Relaxed crystal structures

Zn3CoTaN4 (P-42m), relaxed in r2SCAN:
{"group": "P-42m", "cell": {"a": 4.695, "c": 5.041}, "sites": [["Zn", "1a", 0, 0, 0], ["Zn", "2f", 0.5, 0, 0.5], ["Co", "1b", 0.5, 0.5, 0.5], ["Ta", "1d", 0.5, 0.5, 0], ["N", "4n", 0.2623, 0.2623, 0.2367]]}

Zn3CoTaN4 (P-1), relaxed in r2SCAN:
{"group": "P-1", "cell": {"a": 6.579, "b": 12.025, "c": 12.153, "alpha": 115.69, "beta": 90.39, "gamma": 90.82}, "sites": [["Zn", "2i", 0.0002, 0.3722, 0.4282], ["Zn", "2i", 0.0136, 0.128, 0.9243], ["Zn", "2i", 0.0177, 0.6197, 0.9148], ["Zn", "2i", 0.0456, 0.879, 0.42], ["Zn", "2i", 0.227, 0.2156, 0.7689], ["Zn", "2i", 0.2315, 0.1617, 0.4375], ["Zn", "2i", 0.2488, 0.4938, 0.2976], ["Zn", "2i", 0.2711, 0.7205, 0.776], ["Zn", "2i", 0.2781, 0.4283, 0.9525], ["Zn", "2i", 0.3007, 0.9305, 0.9651], ["Zn", "2i", 0.338, 0.9621, 0.2517], ["Zn", "2i", 0.3575, 0.7216, 0.473], ["Co", "2i", 0.4229, 0.1614, 0.9042], ["Co", "2i", 0.4779, 0.3978, 0.3968], ["Co", "2i", 0.4793, 0.102, 0.6012], ["Co", "2i", 0.4919, 0.6364, 0.8895], ["Ta", "2i", 0.2304, 0.1841, 0.1781], ["Ta", "2i", 0.2424, 0.935, 0.6829], ["Ta", "2i", 0.2466, 0.4232, 0.6709], ["Ta", "2i", 0.253, 0.6727, 0.1713], ["N", "2i", 0.0004, 0.0291, 0.3879], ["N", "2i", 0.0029, 0.7156, 0.1096], ["N", "2i", 0.0112, 0.4793, 0.6143], ["N", "2i", 0.0196, 0.773, 0.8843], ["N", "2i", 0.2044, 0.0078, 0.1351], ["N", "2i", 0.2165, 0.2434, 0.6222], ["N", "2i", 0.2326, 0.7557, 0.6326], ["N", "2i", 0.2371, 0.4962, 0.1342], ["N", "2i", 0.248, 0.2698, 0.3536], ["N", "2i", 0.257, 0.5105, 0.8469], ["N", "2i", 0.259, 0.0162, 0.8623], ["N", "2i", 0.2796, 0.7715, 0.3464], ["N", "2i", 0.4812, 0.1958, 0.0907], ["N", "2i", 0.4846, 0.6811, 0.0748], ["N", "2i", 0.4959, 0.9357, 0.5905], ["N", "2i", 0.4978, 0.4365, 0.5862]]}

LiZn3TaN4 (C2/m), relaxed in r2SCAN:
{"group": "C2/m", "cell": {"a": 7.575, "b": 8.424, "c": 6.543, "beta": 90.14}, "sites": [["Li", "4g", 0, 0.1513, 0], ["Zn", "4h", 0, 0.1627, 0.5], ["Zn", "8j", 0.2306, 0.3481, 0.2283], ["Ta", "4i", 0.343, 0, 0.2524], ["N", "4i", 0.2084, 0, 0.0014], ["N", "4i", 0.2055, 0, 0.5085], ["N", "8j", 0.471, 0.2025, 0.25]]}

Zn3CoTaN4 (P21/c), relaxed in r2SCAN:
{"group": "P2_1/a", "cell": {"a": 5.907, "b": 6.706, "c": 11.809, "beta": 99.97}, "sites": [["Co", "4e", 0.2348, 0.1257, -0.0024], ["N", "4e", 0.2988, 0.1271, 0.1595], ["N", "4e", 0.3093, 0.6207, 0.1622], ["Ta", "4e", 0.9829, 0.1234, 0.2001], ["Zn", "4e", 0.9962, 0.6287, 0.2186], ["N", "4e", 0.0376, 0.1254, 0.3638], ["N", "4e", 0.0526, 0.6222, 0.3935], ["Zn", "4e", 0.3868, 0.1255, 0.4218], ["Zn", "4e", 0.3834, 0.6308, 0.4014]]}

Zn3CoTaN4 (Pm), relaxed in r2SCAN:
{"group": "Pm", "cell": {"a": 5.279, "b": 3.385, "c": 57.776, "beta": 91.96}, "sites": [["Zn", "1a", 0.02, 0, 0.004], ["N", "1a", 0.3828, 0, -0.0011], ["Ta", "1b", 0.5102, 0.5, 0.0124], ["N", "1b", 0.8773, 0.5, 0.0131], ["Zn", "1b", 0.0362, 0.5, 0.047], ["N", "1b", 0.4186, 0.5, 0.0441], ["Zn", "1a", 0.5351, 0, 0.0609], ["N", "1a", 0.9236, 0, 0.0631], ["Ta", "1a", 0.0402, 0, 0.0944], ["N", "1a", 0.4034, 0, 0.0942], ["Zn", "1b", 0.5333, 0.5, 0.1093], ["N", "1b", 0.9263, 0.5, 0.1094], ["Zn", "1b", 0.0469, 0.5, 0.1443], ["N", "1b", 0.4396, 0.5, 0.1442], ["Ta", "1a", 0.5645, 0, 0.1592], ["N", "1a", 0.9284, 0, 0.1593], ["Zn", "1a", 0.0862, 0, 0.1922], ["N", "1a", 0.4719, 0, 0.1905], ["Zn", "1b", 0.5919, 0.5, 0.2075], ["N", "1b", 0.9788, 0.5, 0.2091], ["Ta", "1b", 0.0949, 0.5, 0.2404], ["N", "1b", 0.4587, 0.5, 0.2404], ["Zn", "1a", 0.5884, 0, 0.2555], ["N", "1a", 0.9812, 0, 0.2554], ["Zn", "1a", 0.1014, 0, 0.2903], ["N", "1a", 0.4942, 0, 0.2903], ["Ta", "1b", 0.6192, 0.5, 0.3054], ["N", "1b", 0.983, 0.5, 0.3054], ["Zn", "1b", 0.1408, 0.5, 0.3383], ["N", "1b", 0.5264, 0.5, 0.3366], ["Zn", "1a", 0.6467, 0, 0.3536], ["N", "1a", 1.0334, 0, 0.3553], ["Ta", "1a", 0.1499, 0, 0.3866], ["N", "1a", 0.5135, 0, 0.3864], ["Zn", "1b", 0.6437, 0.5, 0.4014], ["N", "1b", 1.0368, 0.5, 0.4017], ["Zn", "1b", 0.1562, 0.5, 0.4368], ["N", "1b", 0.5489, 0.5, 0.4361], ["Ta", "1a", 0.6737, 0, 0.4511], ["N", "1a", 1.0381, 0, 0.4521], ["Zn", "1a", 0.1924, 0, 0.4855], ["N", "1a", 0.5754, 0, 0.4821], ["Zn", "1b", 0.7044, 0.5, 0.4981], ["N", "1b", 1.0845, 0.5, 0.5031], ["Ta", "1b", 0.2113, 0.5, 0.5344], ["N", "1b", 0.5702, 0.5, 0.5301], ["Zn", "1a", 0.686, 0, 0.5445], ["N", "1a", 1.1077, 0, 0.5502], ["Co", "1a", 0.9154, 0, 0.5807], ["Co", "1a", 0.3985, 0, 0.5799], ["Zn", "1b", 0.1759, 0.5, 0.603], ["Zn", "1b", 0.6686, 0.5, 0.6008], ["Co", "1a", 0.9303, 0, 0.6253], ["Co", "1a", 0.4373, 0, 0.6255], ["Zn", "1b", 0.1923, 0.5, 0.6483], ["Zn", "1b", 0.6929, 0.5, 0.6482], ["Co", "1a", 0.9515, 0, 0.6716], ["Co", "1a", 0.4513, 0, 0.6717], ["Zn", "1b", 0.2099, 0.5, 0.6944], ["Zn", "1b", 0.7099, 0.5, 0.6943], ["Co", "1a", 0.969, 0, 0.7179], ["Co", "1a", 0.4685, 0, 0.7179], ["Zn", "1b", 0.2269, 0.5, 0.7395], ["Zn", "1b", 0.7267, 0.5, 0.7394], ["N", "1a", 0.1269, 0, 0.7989], ["N", "1a", 0.945, 0, 0.8074], ["N", "1b", 0.6407, 0.5, 0.8552], ["N", "1b", 0.4635, 0.5, 0.8449], ["N", "1a", -0.0092, 0, 0.9028], ["N", "1a", 0.15, 0, 0.8912], ["N", "1b", 0.5068, 0.5, 0.9379], ["N", "1b", -0.3336, 0.5, 0.9504]]}

Zn3CoTaN4 (Cmm2), relaxed in r2SCAN:
{"group": "Cmm2", "cell": {"a": 6.647, "b": 6.762, "c": 5.015}, "sites": [["Ta", "2a", 0, 0, 0], ["N", "4d", 0.2312, 0, 0.2422], ["N", "4e", 0, 0.2234, 0.7503], ["Co", "2b", 0, 0.5, 0.2903], ["Zn", "2b", 0, 0.5, 0.8335], ["Zn", "4c", 0.25, 0.25, 0.4994]]}

Zn3CoTaN4 (P1), relaxed in r2SCAN:
{"group": "P1", "cell": {"a": 5.869, "b": 5.833, "c": 11.84, "alpha": 84.73, "beta": 99.98, "gamma": 120.11}, "sites": [["Co", "1a", 0, 0, 0], ["Co", "1a", 0.4654, 0.7238, -0.0013], ["Co", "1a", 0.7556, 0.3813, -0.0064], ["N", "1a", 0.1239, 0.0521, 0.1586], ["N", "1a", 0.4703, 0.7196, 0.1555], ["N", "1a", 0.7981, 0.376, 0.1533], ["Ta", "1a", 0.8071, 0.0494, 0.1892], ["Zn", "1a", 0.1433, 0.7111, 0.1936], ["Zn", "1a", 0.4832, 0.3789, 0.1939], ["N", "1a", 0.8763, 0.0423, 0.3639], ["N", "1a", 0.2118, 0.7181, 0.3744], ["N", "1a", 0.5372, 0.3658, 0.3745], ["Ta", "1a", 0.2225, 0.0422, 0.4099], ["Zn", "1a", 0.5425, 0.6993, 0.3979], ["Zn", "1a", 0.8921, 0.3813, 0.4236], ["N", "1a", 0.2694, 0.0389, 0.5762], ["N", "1a", 0.6235, 0.7059, 0.6286], ["N", "1a", 0.9505, 0.3711, 0.6077], ["Zn", "1a", 0.9551, 0.0424, 0.6096], ["Zn", "1a", 0.2793, 0.7043, 0.605], ["Zn", "1a", 0.6179, 0.3668, 0.6076], ["Zn", "1a", 0.3594, 0.0309, 0.8423], ["Ta", "1a", 0.6805, 0.6982, 0.7985], ["Zn", "1a", 1.0145, 0.3642, 0.7925], ["N", "1a", 1.0207, 0.0211, 0.8395], ["N", "1a", 0.3674, 0.6937, 0.8392], ["N", "1a", 0.694, 0.3701, 0.832]]}

Zn3CoTaN4 (Pnma), relaxed in r2SCAN:
{"group": "Pnma", "cell": {"a": 13.327, "b": 6.778, "c": 5.268}, "sites": [["Co", "4a", 0, 0, 0], ["N", "8d", 0.1067, 0.0051, 0.7764], ["Zn", "8d", 0.1264, -0.0037, 0.405], ["Ta", "4c", 0.1698, 0.25, 0.905], ["Zn", "4c", 0.1732, 0.75, 0.9035], ["N", "4c", 0.18, 0.25, 0.2713], ["N", "4c", 0.1911, 0.75, 0.2871]]}

Zn3CoTaN4 (Pm), relaxed in r2SCAN:
{"group": "Pm", "cell": {"a": 5.851, "b": 23.478, "c": 5.827, "beta": 120.18}, "sites": [["Co", "1a", 0.929, 0, 0.002], ["Co", "1a", 0.6898, 0, 0.2864], ["Co", "1a", 0.4034, 0, 0.7594], ["Co", "1b", 0.0774, 0.5, 0.677], ["Co", "1b", 0.3439, 0.5, 0.4137], ["Co", "1b", 0.6076, 0.5, 0.9445], ["N", "2c", 1.0008, 0.0792, 0.0166], ["N", "2c", 0.3499, 0.0789, 0.688], ["N", "2c", 0.6751, 0.0781, 0.3418], ["Ta", "2c", 0.6749, 0.0969, 0.0169], ["Zn", "2c", 1.0075, 0.0971, 0.6788], ["Zn", "2c", 0.3471, 0.0971, 0.349], ["N", "2c", 0.685, 0.1841, 1.0137], ["N", "2c", 0.0148, 0.1877, 0.6884], ["N", "2c", 0.3415, 0.188, 0.3362], ["Ta", "2c", 0.0152, 0.2066, 1.0129], ["Zn", "2c", 0.3378, 0.1984, 0.6697], ["Zn", "2c", 0.6804, 0.2127, 0.3531], ["N", "2c", 1.0073, 0.2892, 1.0122], ["N", "2c", 0.343, 0.3157, 0.6792], ["N", "2c", 0.6763, 0.3054, 0.3454], ["Zn", "2c", 0.6809, 0.3057, 0.017], ["Zn", "2c", 1.0076, 0.3037, 0.6787], ["Zn", "2c", 0.345, 0.3031, 0.3438], ["Zn", "2c", 1.0088, 0.4253, 1.0113], ["Ta", "2c", 0.342, 0.4002, 0.6779], ["Zn", "2c", 0.6755, 0.3969, 0.3461], ["N", "2c", 0.6684, 0.4204, 1.0059], ["N", "2c", 0.0157, 0.4206, 0.6761], ["N", "2c", 0.345, 0.4206, 0.353]]}

Zn3CoTaN4 (P21/c), relaxed in r2SCAN:
{"group": "P2_1/c", "cell": {"a": 29.465, "b": 5.703, "c": 5.385, "beta": 92.71}, "sites": [["Zn", "4e", 0.0281, 0.091, 0.3217], ["Zn", "4e", 0.1416, 0.0882, 0.3617], ["Zn", "4e", 0.1938, 0.5872, 0.3746], ["Zn", "4e", 0.3114, 0.5949, 0.4109], ["Zn", "4e", 0.3556, 0.1101, 0.4351], ["Zn", "4e", 0.4612, 0.2254, 0.207], ["Co", "4e", 0.4153, 0.5822, 0.3627], ["Co", "4e", 0.467, 0.6165, 0.9967], ["Ta", "4e", 0.0842, 0.5798, 0.3358], ["Ta", "4e", 0.2507, 0.08, 0.38], ["N", "4e", 0.0315, 0.081, 0.7087], ["N", "4e", 0.0841, 0.5956, 0.7042], ["N", "4e", 0.1375, 0.0796, 0.7372], ["N", "4e", 0.1976, 0.5801, 0.7527], ["N", "4e", 0.2511, 0.096, 0.7476], ["N", "4e", 0.3046, 0.578, 0.7809], ["N", "4e", 0.3645, 0.0824, 0.7926], ["N", "4e", 0.4369, 0.6522, 0.6889]]}
